Computed properties of Zn5CrNi2O8 (P4/mmm)

Zn5CrNi2O8 was built from Mg5CuNi2O8 (P4/mmm; itself a constructed crystal) by replacing Cu by Cr, then replacing Mg by Zn.

Method
We optimised the atoms and lattice with plane-wave r2SCAN in our DFT code, keeping the symmetry. We then ran the hybrid HSE06 (our DFT code) on the result. For comparison we relaxed it with PBEsol (our DFT code).

Computing times, on virtual CPUs of a shared AMD EPYC server
Method | k-points | One run
r2SCAN (our DFT code) | 8×8×4 | 2.8 min on 1 CPU
r2SCAN (VASP) | 8×8×4 | not given
PBEsol (our DFT code) | 8×8×4 | 1.7 min on 1 CPU
r2SCAN (our DFT code, second run) | 8×8×4 | 98 s on 1 CPU
HSE06 (our DFT code) | 8×8×4 | 58 s on 16 CPUs
HSEsol (our DFT code) | 5×5×2 | 43 s on 4 CPUs
One run is the wall time to compute the 16-atom cell from scratch, at fixed geometry with those k-points, plus any analysis of its bands, orbitals and charges, which differs between methods.

r2SCAN tends to overstate a metal's moments. HSE06 tends to make a metal's bands too wide and its moments too large, so a GGA is often nearer to measurement. Bulk Zn5CrNi2O8 was computed with parallel spins. At its relaxed geometry under PBEsol, the lower of two antiparallel starts ends within 15 meV per magnetic atom, so the true order is left open.

Structure
The crystal is tetragonal (P4/mmm). Its primitive cell in extended XYZ format, in Å:
16
Lattice="4.2789 0 0 0 4.2789 0 0 0 8.4237" pbc="T T T"
O 0 2.139 4.212
O 2.139 0 4.212
O 0 2.139 0
O 2.139 0 0
O 0 0 2.048
O 0 0 6.376
O 2.139 2.139 2.107
O 2.139 2.139 6.316
Zn 2.139 2.139 0
Zn 0 2.139 2.155
Zn 0 2.139 6.269
Zn 2.139 0 2.155
Zn 2.139 0 6.269
Ni 0 0 4.212
Ni 2.139 2.139 4.212
Cr 0 0 0

Properties
Method | Formation energy (eV/atom) | Spin moment per atom (μB) | Volume per atom (Å³) | Bulk modulus (GPa)
r2SCAN | −1.444 | 0.45 | 9.64 | n/a
HSE06 | n/a | 0.47 | n/a | n/a
PBEsol | −1.145 | 0.41 | 9.54 | 185

It has no band gap in r2SCAN, and the states at the Fermi level are mainly Ni d. It has none in HSE06 either. PBEsol+DMFT in the program w2dynamics has no result, as its Monte Carlo chains stayed in different states.

Stability
At 0 K, PBEsol finds no imaginary vibration at the zone centre, though the machine-learned potential SevenNet-0 finds it unstable, with imaginary vibration in a supercell of 64 atoms (down to 154i cm⁻¹).